Relaxed structures: amorphous SiO2/HfO2 with an oxide layer of 75% Ag and 25% Eu

Each slab has the added oxide between SiO2 below and HfO2 above. Learned potentials melted, quenched and relaxed it. DFT then relaxed only its middle, for up to 12 steps.

A slab (Ag6Eu2Hf24O102Si24), relaxed in r2SCAN:
158
Lattice="10.5 0 0 0 10.5 0 0 0 29" pbc="T T F"
O 2.8 1.732 5.349
O 3.78 4.45 5.443
O 2.109 9.531 5.582
O 5.702 6.305 5.698
O 2.849 6.98 5.775
Si 3.501 2.99 6.132
Si 4.111 5.93 6.093
O 8.087 7.658 6.168
Si 2.239 0.499 6.28
Si 1.842 8.138 6.424
O 0.204 7.961 6.48
O 4.866 2.257 6.622
O 8.111 5.045 6.57
Si 7.133 6.383 6.57
O 0.777 1.049 6.707
O 9.102 10.183 6.685
Si 9.228 8.556 6.938
O 8.94 2.442 6.995
Si 9.775 1.052 7.294
O 2.535 3.349 7.396
O 3.264 0.193 7.561
Si 8.142 3.76 7.596
O 4.159 5.885 7.717
O 6.579 3.515 7.874
O 2.259 8.384 7.992
Si 5.511 2.351 8.096
O 6.653 6.576 8.112
O 4.837 8.443 8.126
O 8.918 8.432 8.528
Si 3.508 9.333 8.455
Si 5.133 6.892 8.56
O 6.283 1.079 8.742
O 9.939 0.973 8.914
Si 2.794 3.078 8.966
O 8.663 4.085 9.106
O 4.367 2.756 9.165
Si 9.515 9.888 9.479
O 1.689 2.2 9.666
O 2.754 4.573 9.65
Ag 8.428 6.585 9.96
O 4.577 6.709 10.044
O 3.053 9.776 9.959
O 0.326 9.344 10.194
O 8.131 10.21 10.214
Si 6.915 0.801 10.285
Si 8.643 3.408 10.615
Si 3.818 5.339 10.641
O 7.482 2.271 10.729
Si 1.749 9.74 11.017
O 10.021 2.703 11.07
O 5.05 4.469 11.084
Si 1.083 2.247 11.183
O 6.014 0.052 11.429
O 8.414 4.789 11.475
O 1.367 0.729 11.645
O 2.751 5.897 11.763
O 1.794 3.368 12.124
O 2.025 8.678 12.127
O 0.199 5.469 12.526
Si 1.741 4.933 12.65
Ag 5.296 3.693 12.886
Si 9.118 5.258 12.932
Si 6.061 9.987 12.996
O 8.451 6.71 13.291
O 7.385 9.087 13.468
O 4.846 9.087 13.573
Eu 2.951 7.705 13.825
O 6.176 0.835 13.871
O 8.792 4.157 14.006
O 2.378 5.233 14.093
Si 8.251 7.966 14.317
Ag 9.587 2.177 14.713
O 9.687 8.589 14.699
O 5.341 3.167 14.863
Ag 4.989 5.226 15.149
O 1.776 8.994 15.101
Si 5.985 1.755 15.222
Ag 1.947 3.435 15.162
Ag 10.096 4.83 15.716
Si 0.45 8.364 15.711
O 0.919 1.701 15.758
O 4.371 7.2 15.799
O 7.477 7.627 15.751
O 7.481 1.796 15.851
Eu 5.614 9.108 15.898
O 0.803 6.773 15.98
O 4.849 0.893 16.078
O 0.045 8.671 17.289
O 9.529 3.045 17.508
O 6.662 10.379 17.549
O 2.728 2.807 17.597
O 6.098 5.362 17.618
Hf 0.836 1.666 17.663
O 2.54 5.438 17.678
Hf 4.271 6.501 17.728
O 2.502 0.301 17.769
O 9.61 0.502 17.762
Hf 7.925 1.684 17.833
O 9.519 5.897 17.847
O 6.001 2.529 17.885
Hf 7.647 6.684 17.91
Hf 4.204 1.537 17.965
Hf 1.006 6.846 18.065
O 5.748 7.936 18.073
O 2.919 7.912 18.219
O 8.109 8.287 19.017
Hf 9.734 9.559 19.141
Hf 2.576 4.09 19.224
Hf 9.596 4.225 19.169
Hf 6.393 9.491 19.236
O 0.815 3.059 19.282
Hf 6.051 4.036 19.255
Hf 2.433 9.532 19.267
O 7.892 3.079 19.417
O 4.446 10.492 19.503
O 4.269 2.939 19.576
O 4.373 5.544 19.627
O 7.718 5.596 19.643
O 0.786 8.262 19.562
O 0.842 0.318 19.697
O 7.91 0.308 19.714
O 0.87 5.536 19.674
O 2.614 4.378 21.329
O 6.114 4.377 21.331
O 9.614 4.379 21.332
O 2.615 9.627 21.329
O 6.114 9.628 21.33
O 9.613 9.629 21.329
O 2.615 1.654 21.525
O 6.115 1.655 21.527
O 9.614 1.655 21.526
O 2.615 6.905 21.527
O 6.116 6.904 21.526
O 9.616 6.907 21.523
Hf 0.863 0.542 21.811
Hf 4.364 0.542 21.814
Hf 7.863 0.543 21.814
Hf 0.864 5.793 21.814
Hf 4.364 5.792 21.814
Hf 7.865 5.792 21.814
Hf 2.615 3.128 22.913
Hf 6.114 3.129 22.915
Hf 9.615 3.128 22.915
Hf 2.615 8.378 22.914
Hf 6.116 8.377 22.913
Hf 9.615 8.377 22.912
O 0.863 1.982 23.337
O 4.364 1.982 23.338
O 7.865 1.984 23.339
O 0.867 4.423 23.286
O 4.36 4.423 23.287
O 7.861 4.424 23.289
O 0.863 7.232 23.339
O 4.365 7.232 23.339
O 7.867 7.232 23.339
O 0.863 9.673 23.285
O 4.364 9.672 23.287
O 7.863 9.672 23.287

A slab (Ag6Eu2Hf24O102Si24), relaxed in r2SCAN:
158
Lattice="10.5 0 0 0 10.5 0 0 0 29" pbc="T T F"
O 2.996 5.014 5.255
O 5.246 6.572 5.596
O 5.366 3.873 5.656
Si 4.455 5.193 5.958
O 0.257 4.085 6.22
O 7.318 8.254 6.191
Si 1.819 4.564 6.323
O 7.016 1.911 6.395
O 10.146 8.079 6.545
Si 5.887 7.631 6.681
O 3.101 0.407 6.776
O 2.465 3.141 6.844
Si 5.922 2.995 6.916
O 4.772 8.794 6.934
O 1.563 6.036 6.986
Si 8.675 8.676 7.028
O 8.685 10.321 7.077
Si 8.118 1.306 7.429
Si 0.922 7.451 7.425
O 2.119 8.527 7.362
Si 3.167 1.871 7.524
O 9.255 2.443 7.54
Si 3.418 9.474 7.509
O 4.248 5.209 7.616
O 4.739 2.2 7.672
Si 10.026 3.853 7.673
O 6.521 4.073 8.007
O 9.201 5.213 8.073
O 6.17 6.789 8.054
Si 5.619 5.339 8.526
O 8.483 7.932 8.454
O 7.323 1.287 8.843
O 0.644 3.569 8.827
O 0.328 7.123 8.919
O 2.486 1.594 8.98
Si 9.276 6.598 8.972
O 3.622 9.763 9.112
O 0.968 10.089 9.703
Si 2.458 0.195 9.784
O 5.445 5.083 10.102
O 8.365 6.046 10.196
O 9.294 0.799 10.378
Si 7.832 1.469 10.373
Si 0.875 4.018 10.456
O 7.933 3.104 10.627
Si 10.295 10.101 10.85
Si 8.379 4.639 11.028
O 2.031 5.124 10.96
O 1.209 2.619 11.201
O 10.008 4.543 11.198
O 2.883 7.683 11.184
O 9.701 8.681 11.198
O 2.976 0.042 11.312
O 6.926 0.626 11.437
O 5.165 9.08 11.404
Si 5.582 4.839 11.702
Si 3.582 9.067 11.717
Si 2.819 6.215 11.953
O 7.201 5.089 12.124
O 0.461 0.266 12.2
O 4.377 5.8 12.269
Si 6.327 9.843 12.271
Si 0.68 1.835 12.512
O 5.431 3.447 12.484
Ag 0.31 7.551 12.571
O 7.301 8.694 12.832
Ag 3.707 2.564 13.143
O 9.836 2.455 13.19
O 3.292 9.062 13.325
O 2.126 6.459 13.449
O 5.542 10.479 13.575
O 1.802 1.929 13.668
Ag 8.941 9.529 13.814
Ag 6.489 7.328 14.332
Si 4.296 9.857 14.402
Eu 6.397 3.818 14.637
Si 9.543 2.055 14.782
O 10.019 0.454 14.94
O 3.513 0.563 15.069
O 8.118 2.589 15.117
Ag 1.43 4.491 15.13
Hf 1.604 0.775 15.388
Hf 2.464 7.561 15.376
O 4.445 8.579 15.377
O 5.686 5.774 15.594
O 1.477 9.229 15.603
O 0.278 2.62 15.73
O 5.316 2.614 15.887
O 0.917 6.555 16.128
O 3.33 7.182 17.204
O 1.417 0.953 17.329
Ag 5.284 9.349 17.288
Eu 10.37 9.462 17.407
Hf 5.037 5.89 17.487
O 9.274 0.88 17.635
O 3.787 4.197 17.553
O 9.173 4.162 17.611
O 9.207 7.562 17.56
O 1.159 4.226 17.733
O 4.116 0.845 17.786
Hf 5.097 2.588 17.808
Hf 10.386 5.864 17.826
Hf 0.065 2.506 17.952
O 6.282 4.423 18.09
O 6.283 7.058 18.442
O 7.001 9.588 18.592
O 1.578 9.315 18.764
O 6.796 2.166 18.88
Hf 2.706 0.602 19.085
Hf 7.897 4.035 19.129
Hf 7.928 7.826 19.119
Hf 8.027 0.633 19.163
Hf 2.602 4.182 19.173
O 1.264 6.342 19.16
Hf 2.773 7.73 19.175
O 1.477 2.354 19.38
O 8.939 5.891 19.549
O 9.255 2.502 19.636
O 3.954 2.614 19.64
O 3.903 5.93 19.571
O 9.285 9.443 19.629
O 3.906 9.406 19.683
O 2.753 0.718 21.265
O 8.004 0.718 21.254
O 2.754 4.197 21.263
O 8.005 4.196 21.255
O 2.767 7.707 21.26
O 8.018 7.707 21.25
O 5.293 7.706 21.448
O 0.034 0.709 21.461
O 5.282 0.708 21.46
O 0.034 4.202 21.461
O 5.283 4.202 21.459
O 0.045 7.705 21.451
Hf 9.418 2.454 21.744
Hf 4.178 5.955 21.742
Hf 9.43 5.953 21.737
Hf 4.178 9.456 21.744
Hf 9.43 9.456 21.736
Hf 4.166 2.456 21.751
Hf 6.761 0.707 22.843
Hf 6.761 4.202 22.843
Hf 1.516 7.704 22.844
Hf 6.767 7.705 22.836
Hf 1.508 0.706 22.852
Hf 1.509 4.202 22.851
O 2.804 2.457 23.232
O 8.055 2.456 23.223
O 2.812 5.954 23.215
O 8.062 5.954 23.206
O 2.812 9.457 23.216
O 8.063 9.458 23.205
O 0.36 2.454 23.274
O 5.613 2.456 23.272
O 0.371 5.958 23.268
O 5.622 5.96 23.264
O 0.37 9.452 23.267
O 5.623 9.453 23.266

A slab (Ag6Eu2Hf24O102Si24), relaxed in r2SCAN:
158
Lattice="10.5 0 0 0 10.5 0 0 0 29" pbc="T T F"
O 10.183 8.895 5.418
O 0.717 1.18 5.641
O 9.416 6.224 5.689
O 10.373 3.712 5.767
O 7.665 4.291 6.038
O 4.187 0.811 6.136
Si 0.645 10.102 6.113
O 5.076 3.48 6.181
Si 9.2 7.764 6.184
O 7.568 8.087 6.237
O 2.51 2.918 6.318
Si 9.216 4.729 6.343
O 2.205 9.547 6.269
Si 0.905 2.618 6.444
O 4.89 8.663 6.591
Si 3.995 2.358 6.71
O 5.842 6.102 6.748
Si 6.223 4.49 6.786
Si 3.746 9.859 6.809
Si 6.169 7.696 7.046
O 10.27 10.38 7.446
O 9.73 7.758 7.719
O 9.373 4.705 7.973
O 0.59 2.769 8.063
O 4.166 2.169 8.33
O 6.368 3.982 8.314
O 3.679 10.112 8.429
Si 9.988 9.17 8.46
O 6.127 0.39 8.611
O 6.428 7.874 8.67
Si 10.389 3.931 8.985
Si 4.596 0.791 9.092
O 0.977 9.071 9.08
O 8.571 9.499 9.137
O 3.661 7.719 9.318
O 0.912 5.125 9.49
Si 7.471 0.176 9.589
O 8.091 1.648 9.814
Si 5.242 7.34 9.76
Si 2.306 8.479 9.844
Si 6.135 4.289 9.905
O 5.384 5.74 9.963
O 9.949 3.274 10.363
O 7.619 4.236 10.534
O 4.353 0.865 10.662
O 5.36 3.183 10.817
Si 8.463 2.856 10.875
O 1.688 7.217 10.897
Si 0.846 5.747 10.973
O 6.953 10.228 11.042
O 5.469 8.086 11.165
O 2.38 9.451 11.155
O 9.882 6.281 11.414
Si 4.57 2.079 11.742
O 7.951 8.009 11.95
Si 6.63 8.925 11.926
O 3.156 2.75 12.104
O 1.519 4.835 12.076
Si 1.603 8.459 12.209
O 10.498 8.654 12.341
O 8.421 2.546 12.417
Si 9.365 7.446 12.468
Si 2.458 3.897 13.026
O 5.2 1.421 13.098
Ag 8.419 4.697 13.296
O 2.404 8.03 13.438
O 6.165 9.424 13.385
O 3.562 4.888 13.634
O 6.188 4.576 13.931
O 9.209 6.801 13.911
Ag 9.398 1.367 14.051
O 1.569 3.133 14.12
Si 5.87 0.332 14.201
Si 4.856 5.231 14.567
O 7.227 1.028 14.729
Ag 1.552 1.165 14.768
O 4.846 6.811 14.889
Ag 10.392 3.903 15.126
O 4.935 0 15.492
Eu 6.774 3.119 15.547
Ag 6.915 7.627 15.459
Eu 2.888 7.759 15.532
Ag 9.753 7.874 15.633
O 1.429 9.842 15.689
O 1.429 6.118 15.858
O 4.743 4.405 15.995
O 8.578 4.28 16.072
O 3.238 9.084 17.424
O 6.717 9.104 17.418
O 9.951 9.061 17.448
O 6.689 1.174 17.543
O 10.062 1.046 17.58
O 3.141 1.083 17.566
O 3.326 6.499 17.612
Hf 1.387 10.322 17.584
Hf 4.925 10.335 17.609
O 6.583 3.851 17.676
Hf 1.413 5.397 17.658
O 6.671 6.308 17.652
O 9.983 6.375 17.691
Hf 8.388 5.049 17.935
Hf 8.344 10.283 17.93
Hf 4.826 5.014 17.978
O 0.118 3.888 18.067
O 2.874 4.003 18.082
Hf 3.248 2.343 19.116
Hf 10.056 2.347 19.111
Hf 6.625 2.454 19.137
Hf 6.635 7.729 19.092
Hf 3.202 7.833 19.108
Hf 10.1 7.764 19.117
O 1.374 8.948 19.12
O 4.949 8.921 19.201
O 8.39 3.561 19.316
O 4.91 3.576 19.418
O 8.354 8.909 19.392
O 4.914 1.066 19.479
O 1.394 1.403 19.531
O 1.409 6.421 19.507
O 8.355 1.059 19.568
O 4.905 6.39 19.6
O 8.369 6.39 19.623
O 3.139 2.297 21.227
O 6.639 2.294 21.227
O 10.145 2.299 21.229
O 3.138 7.546 21.225
O 6.642 7.543 21.223
O 10.15 7.548 21.226
O 3.136 5.019 21.424
O 6.638 5.016 21.42
O 10.139 5.019 21.42
O 3.14 10.269 21.426
O 6.639 10.266 21.421
O 10.141 10.269 21.425
Hf 1.39 0.884 21.713
Hf 4.889 0.882 21.712
Hf 8.389 0.881 21.712
Hf 1.388 6.136 21.709
Hf 4.887 6.131 21.705
Hf 8.388 6.131 21.708
Hf 3.135 3.546 22.812
Hf 6.636 3.545 22.812
Hf 10.139 3.548 22.812
Hf 3.14 8.795 22.812
Hf 6.639 8.793 22.81
Hf 10.142 8.797 22.814
O 4.887 2.249 23.185
O 8.385 2.25 23.183
O 1.389 2.254 23.185
O 1.385 4.697 23.239
O 4.888 4.691 23.233
O 8.387 4.692 23.235
O 1.389 7.502 23.186
O 4.89 7.498 23.179
O 8.39 7.5 23.179
O 1.391 9.945 23.242
O 4.891 9.939 23.237
O 8.388 9.941 23.238

A slab (Ag6Eu2Hf24O102Si24), relaxed in r2SCAN:
158
Lattice="10.5 0 0 0 10.5 0 0 0 29" pbc="T T F"
O 1.71 0.561 5.322
O 2.025 3.406 5.45
O 2.77 6.049 5.712
O 9.518 6.581 5.702
O 8.828 3.955 5.761
O 4.935 7.755 5.825
O 2.35 8.626 5.83
O 10.242 9.147 5.796
Si 1.447 2 6.043
O 10.325 1.927 6.166
Si 1.227 9.735 6.165
O 7.623 1.511 6.271
Si 3.375 7.465 6.28
Si 2.111 4.739 6.426
O 7.717 8.217 6.376
Si 8.882 2.516 6.538
Si 9.522 5.212 6.544
Si 9.323 7.994 6.484
Si 6.15 8.318 6.796
O 0.576 4.932 6.924
O 5.924 9.937 6.889
Si 6.875 0.625 7.437
O 2.175 1.933 7.5
O 3.033 4.495 7.721
O 1.116 10.161 7.755
O 8.635 5.38 7.912
O 3.365 7.484 7.906
O 9.944 7.774 7.99
O 8.842 2.826 8.135
O 5.944 7.46 8.176
O 8.086 10.448 8.282
O 5.98 1.523 8.429
Si 1.67 0.915 8.653
Si 8.258 4.146 8.887
Si 4.543 7.228 8.995
O 6.67 3.954 9.11
Si 3.425 4.402 9.269
O 2.904 0.313 9.512
Si 5.809 2.667 9.533
O 4.272 3.076 9.55
O 0.835 1.852 9.649
O 4.358 5.702 9.573
Si 10.114 8.026 9.634
Si 8.502 0.063 9.863
O 9.772 9.576 10.002
O 1.163 7.725 10.125
O 3.993 8.139 10.219
O 2.155 4.138 10.28
O 8.944 4.11 10.346
O 7.092 10.128 10.542
O 8.923 1.458 10.568
O 9.035 7.201 10.588
Si 1.528 2.723 10.851
O 6.242 2.126 10.985
Si 2.53 8.02 11.041
Si 3.15 0.313 11.129
Si 9.195 2.849 11.381
O 4.697 0.11 11.464
Si 6.223 0.594 11.527
O 2.559 1.75 11.633
O 2.355 9.508 11.699
O 0.288 3.107 11.796
O 2.795 6.83 12.098
Si 8.319 7.022 12.072
Ag 4.995 6.419 12.243
O 7.111 5.947 12.259
Ag 0.954 5.567 12.419
O 8.424 2.94 12.745
O 7.79 8.438 12.686
O 6.931 0.431 12.953
O 9.446 6.369 13.092
Si 7.204 9.541 13.736
Eu 8.113 4.616 14.008
O 4.379 1.149 14.116
Ag 3.084 5.54 14.239
O 5.7 9.151 14.315
Ag 10.255 7.683 14.563
O 3.027 3.462 14.935
O 8.225 9.747 14.925
Si 4.655 10.299 14.981
O 6.254 3.864 15.183
O 3.275 9.515 15.289
O 10.295 3.954 15.543
Hf 4.728 2.415 15.653
O 2.381 6.706 15.992
O 0.235 9.118 16.043
O 8.211 5.668 16.09
Hf 1.558 2.927 16.217
O 5.334 0.508 16.268
Ag 5.777 7.71 16.287
Hf 2.123 8.575 16.528
Hf 8.912 9.733 16.771
O 3.273 2.175 17.033
Hf 6.604 4.686 16.974
O 4.933 5.677 17.048
Hf 9.85 5.076 17.11
O 0.616 1.403 17.206
O 7.767 8.251 17.397
O 8.196 0.886 17.519
O 1.398 4.415 17.509
O 5.993 2.934 17.63
O 0.389 6.766 17.687
O 3.763 7.958 17.767
Hf 3.03 5.863 17.872
O 8.411 4.042 18.145
O 1.609 9.345 18.465
Hf 7.76 2.164 18.909
O 9.604 9.387 18.947
Hf 0.635 0.621 18.974
O 3.61 4.436 19.019
Eu 4.223 2.361 19.087
Hf 0.544 7.809 19.336
Hf 7.748 8.279 19.398
O 6.119 9.454 19.389
Hf 4.634 8.278 19.502
Ag 1.424 3.895 19.742
O 2.419 6.871 19.717
O 6.042 6.919 19.735
O 2.297 1.298 19.82
O 9.501 1.529 19.818
O 6.152 1.585 19.889
O 9.298 6.892 19.862
O 0.701 2.781 21.475
O 4.207 2.777 21.481
O 7.708 2.784 21.486
O 0.706 8.027 21.471
O 4.216 8.025 21.476
O 7.723 8.032 21.48
O 0.709 0.253 21.665
O 4.214 0.25 21.668
O 7.712 0.254 21.675
O 0.711 5.499 21.672
O 4.213 5.498 21.677
O 7.712 5.505 21.683
Hf 2.46 1.365 21.954
Hf 5.963 1.369 21.966
Hf 9.46 1.373 21.96
Hf 2.462 6.612 21.958
Hf 5.963 6.616 21.965
Hf 9.465 6.62 21.962
Hf 0.708 4.028 23.064
Hf 4.208 4.027 23.068
Hf 7.709 4.034 23.073
Hf 0.712 9.281 23.055
Hf 4.214 9.279 23.059
Hf 7.718 9.282 23.065
O 2.453 2.731 23.429
O 5.955 2.735 23.442
O 9.461 2.739 23.438
O 2.462 7.984 23.424
O 5.968 7.985 23.435
O 9.472 7.988 23.437
O 2.459 5.175 23.492
O 5.957 5.178 23.497
O 9.462 5.182 23.493
O 2.463 10.426 23.479
O 5.962 10.426 23.489
O 9.465 10.432 23.486

A slab (Ag6Eu2Hf24O102Si24), relaxed in r2SCAN:
158
Lattice="10.5 0 0 0 10.5 0 0 0 29" pbc="T T F"
O 8.546 9.016 5.275
O 9.991 1.163 5.472
O 8.214 6.169 5.504
O 1.482 3.083 5.9
O 9.409 3.753 5.917
Si 7.879 7.685 6.038
Si 9.007 10.452 6.026
O 6.736 4.058 6.1
O 7.59 0.715 6.243
O 2.165 5.665 6.184
O 6.249 7.796 6.193
Si 10.462 2.546 6.261
Si 8.198 4.75 6.347
O 4.088 3.887 6.521
O 3.49 7.952 6.487
Si 2.477 4.132 6.668
O 5.176 10.099 6.709
Si 4.969 8.501 6.931
Si 5.566 3.624 7.149
Si 2.273 7.023 7.082
O 0.841 7.789 7.131
Si 6.334 0.602 7.261
O 9.816 9.944 7.351
O 5.664 2.043 7.462
O 8.616 7.689 7.476
O 10.492 2.224 7.843
Si 10.016 8.405 7.852
O 8.33 4.993 7.964
O 2.137 4.033 8.253
O 5.89 4.426 8.548
O 4.992 8.235 8.52
O 6.987 0.029 8.626
O 2.608 6.528 8.607
Si 7.31 4.896 9.228
Si 9.637 2.558 9.322
Si 2.72 5.133 9.382
O 10.233 8.072 9.403
O 8.992 1.15 9.681
O 8.38 3.652 9.82
Si 4.238 8.735 9.912
Si 7.755 0.208 10.062
O 4.179 5.317 10.054
O 4.324 10.388 10.053
O 6.838 6.024 10.229
O 2.654 8.511 10.262
O 0.307 2.812 10.39
O 2.995 2.417 10.679
O 1.815 4.812 10.712
O 8.383 9.35 10.667
Si 5.311 6.141 10.865
Si 9.64 8.334 10.887
O 5.016 7.736 10.964
Si 3.526 0.916 11.108
Si 1.639 3.204 11.21
O 6.852 0.805 11.251
O 2.126 0.243 11.526
O 0.399 8.915 11.724
Si 1.995 9.124 11.667
O 9.067 7.162 11.806
Ag 9.615 4.901 11.964
O 5.387 5.392 12.27
O 4.513 1 12.365
Si 6.053 0.517 12.658
Ag 1.947 6.014 12.71
O 1.375 3.285 12.777
O 2.82 8.577 12.905
O 6.157 9.508 13.184
O 7.892 5.138 13.38
Si 6.333 5.354 13.615
O 6.499 1.694 13.712
Eu 7.996 7.988 13.691
O 6.066 6.83 14.251
Ag 0.703 2.283 14.48
O 5.687 4.164 14.489
Eu 4.344 8.235 14.512
O 2.588 6.516 14.705
O 8.849 9.731 14.72
Si 5.701 2.58 14.804
Ag 2.927 4.258 14.953
Ag 9.6 4.612 14.974
O 4.136 2.273 15.199
O 8.902 6.798 15.408
O 0.886 8.842 15.964
O 5.189 9.648 15.972
Ag 8.511 2.141 16.149
O 0.095 1.276 16.258
O 6.371 2.299 16.261
Hf 1.601 7.078 16.332
Hf 9.79 9.861 16.336
O 0.874 5.194 16.633
Si 8.326 6.638 16.914
O 3.393 7.487 17.029
O 6.965 7.488 17.096
Hf 4.467 1.998 17.226
O 8.384 5.067 17.456
Hf 6.165 9.264 17.527
O 8.025 10.227 17.535
O 2.981 0.522 17.577
O 2.52 3.151 17.572
O 9.452 7.545 17.77
Hf 1.332 1.548 18.084
O 5.41 0.642 18.441
O 5.124 3.309 18.52
Hf 1.354 4.666 18.457
O 1.39 6.913 18.56
O 0.023 10.49 18.586
O 0.062 3.082 18.661
O 5.092 6.144 18.866
Hf 3.493 7.252 19.018
O 4.883 8.776 19.03
Hf 8.717 3.968 19.165
Hf 8.76 0.174 19.353
Hf 3.755 10.451 19.406
O 10.114 5.415 19.592
Hf 10.133 7.372 19.574
O 8.046 2.03 19.767
O 2.85 5.25 19.812
O 2.417 1.554 19.857
Hf 5.169 4.573 19.864
O 8.383 8.81 19.915
O 2.492 8.918 19.905
O 7.279 5.063 19.961
O 3.87 0.117 21.488
O 9.122 0.119 21.496
O 3.869 3.621 21.489
O 9.119 3.622 21.496
O 3.871 7.119 21.488
O 9.122 7.118 21.495
O 1.343 0.124 21.687
O 6.594 0.126 21.687
O 1.341 3.623 21.684
O 6.594 3.625 21.688
O 1.343 7.123 21.686
O 6.595 7.125 21.689
Hf 2.457 1.875 21.972
Hf 7.709 1.875 21.979
Hf 2.458 5.373 21.972
Hf 7.709 5.374 21.981
Hf 2.459 8.873 21.973
Hf 7.71 8.875 21.98
Hf 5.121 0.123 23.073
Hf 10.374 0.123 23.079
Hf 5.122 3.623 23.073
Hf 10.374 3.623 23.078
Hf 5.122 7.123 23.074
Hf 10.374 7.123 23.078
O 3.827 1.872 23.443
O 3.829 5.375 23.444
O 3.829 8.871 23.445
O 1.02 1.874 23.5
O 6.268 1.874 23.501
O 9.078 1.875 23.452
O 1.022 5.372 23.499
O 6.269 5.373 23.501
O 9.079 5.375 23.454
O 1.021 8.874 23.499
O 6.268 8.876 23.5
O 9.08 8.871 23.453

A slab (Ag6Eu2Hf24O102Si24), relaxed in r2SCAN:
158
Lattice="10.5 0 0 0 10.5 0 0 0 29" pbc="T T F"
O 1.194 2.421 5.347
O 9.444 0.815 5.706
O 1.853 4.984 5.73
O 3.773 2.955 5.772
O 1.628 7.661 5.825
O 5.391 8.342 5.981
O 7.312 9.922 6.006
O 5.031 0.62 6.121
Si 2.246 3.444 6.065
O 3.962 6.274 6.051
O 1.341 10.381 6.126
Si 0.433 1.247 6.169
O 9.752 8.802 6.295
Si 2.404 6.354 6.42
O 6.418 5.698 6.552
Si 0.856 8.887 6.563
Si 5.823 9.786 6.594
Si 8.786 10.09 6.558
Si 4.861 2.137 6.679
O 6.269 3.005 6.691
Si 5.295 6.881 6.694
Si 6.443 4.4 7.544
O 0.125 1.775 7.672
O 2.088 3.343 7.664
O 2.34 6.485 8.049
O 4.353 1.982 8.23
O 1.108 8.76 8.161
O 5.719 9.681 8.223
O 8.699 10.322 8.174
O 5.27 7.155 8.296
O 5.158 4.375 8.54
O 7.704 4.504 8.575
Si 0.986 2.712 8.652
Si 1.553 7.498 9.062
Si 5.941 8.342 9.152
O 0.121 3.906 9.299
O 7.558 8.161 9.275
Si 4.752 3.007 9.402
Si 8.494 9.485 9.543
O 0.487 6.538 9.703
O 1.394 1.814 9.926
Si 7.639 4.721 10.199
O 5.907 2.288 10.306
Si 10.435 5.165 10.308
O 2.465 8.143 10.258
O 3.506 3.086 10.421
O 9.824 9.032 10.351
O 5.231 8.571 10.543
O 8.895 5.642 10.603
O 7.641 10.412 10.571
O 3.151 0.249 10.848
O 6.274 5.324 10.829
Si 2.601 1.808 11.011
O 8.02 3.369 11.04
Si 2.6 9.33 11.379
Si 6.736 2.621 11.682
O 0.457 4.912 11.807
Ag 2.45 5.594 12.046
Si 10.151 8.867 11.965
Si 5.345 8.476 12.143
O 1.176 9.452 12.149
Si 7.615 10.403 12.19
Si 5.976 5.437 12.501
O 10.061 7.388 12.506
O 3.735 8.789 12.505
O 7.332 1.44 12.645
O 2.478 2.106 12.56
O 5.811 3.512 12.649
O 6.019 7.141 12.612
O 6.262 9.672 12.74
O 9.036 9.832 12.706
O 4.387 5.383 13.008
O 7.447 5.278 13.247
Hf 9.397 5.61 13.262
Eu 3.702 3.405 13.831
Ag 2.883 7.504 14.018
O 10.125 4.114 14.324
O 9.153 6.708 14.95
Ag 6.836 1.218 15.307
O 2.459 6.019 15.315
O 2.35 2.737 15.615
O 5.003 2.869 15.565
O 8.154 9.439 15.642
Hf 0.427 3.151 15.787
Ag 0.664 7.258 15.921
O 5.806 7.378 15.965
Hf 7.785 7.44 16.108
Ag 6.527 4.107 16.244
O 10.015 1.465 16.264
Ag 5.37 9.442 16.406
Eu 3.948 6.426 16.788
Hf 9.351 10.25 16.987
Hf 3.73 2.309 17.12
O 0.723 9.337 17.106
O 5.277 0.903 17.203
O 0.455 4.463 17.224
O 7.686 5.476 17.274
O 2.575 0.702 17.595
O 3.446 4.364 17.646
O 3.154 8.447 17.687
O 8.558 8.208 17.777
O 7.93 1.007 17.977
Si 2.057 9.724 17.978
Hf 5.929 0.956 19.068
O 4.64 2.631 19.056
Hf 0.671 4.718 19.145
Hf 8.087 4.944 19.109
O 4.499 6.371 19.126
O 9.811 10.117 19.172
O 9.59 3.344 19.332
O 9.676 6.176 19.33
O 4.833 9.836 19.417
Hf 8.954 1.442 19.624
Hf 3.803 4.472 19.577
Hf 8.939 8.288 19.638
O 2.06 9.479 19.638
Hf 3.831 8.235 19.651
O 7.197 2.704 19.828
O 2.014 3.319 19.787
O 2.023 6.121 19.802
O 7.26 6.552 19.885
O 7.408 9.938 19.925
O 0.316 1.152 21.414
O 5.566 1.15 21.416
O 0.315 4.654 21.413
O 5.565 4.653 21.415
O 0.315 8.154 21.413
O 5.564 8.151 21.413
O 2.844 1.145 21.611
O 8.093 1.146 21.611
O 2.843 4.643 21.61
O 8.094 4.644 21.612
O 2.843 8.145 21.61
O 8.093 8.145 21.61
Hf 1.731 2.894 21.898
Hf 6.981 2.896 21.9
Hf 1.731 6.395 21.896
Hf 6.981 6.395 21.899
Hf 1.73 9.895 21.899
Hf 6.98 9.894 21.898
Hf 4.316 1.144 23
Hf 9.567 1.145 23
Hf 4.316 4.644 23
Hf 9.567 4.645 22.998
Hf 4.316 8.143 22.998
Hf 9.566 8.145 22.999
O 0.362 2.9 23.369
O 3.17 2.893 23.425
O 5.611 2.899 23.371
O 8.421 2.894 23.427
O 0.362 6.4 23.369
O 3.171 6.393 23.423
O 5.612 6.399 23.372
O 8.422 6.394 23.424
O 0.362 9.9 23.372
O 3.171 9.894 23.424
O 5.612 9.896 23.371
O 8.421 9.895 23.423
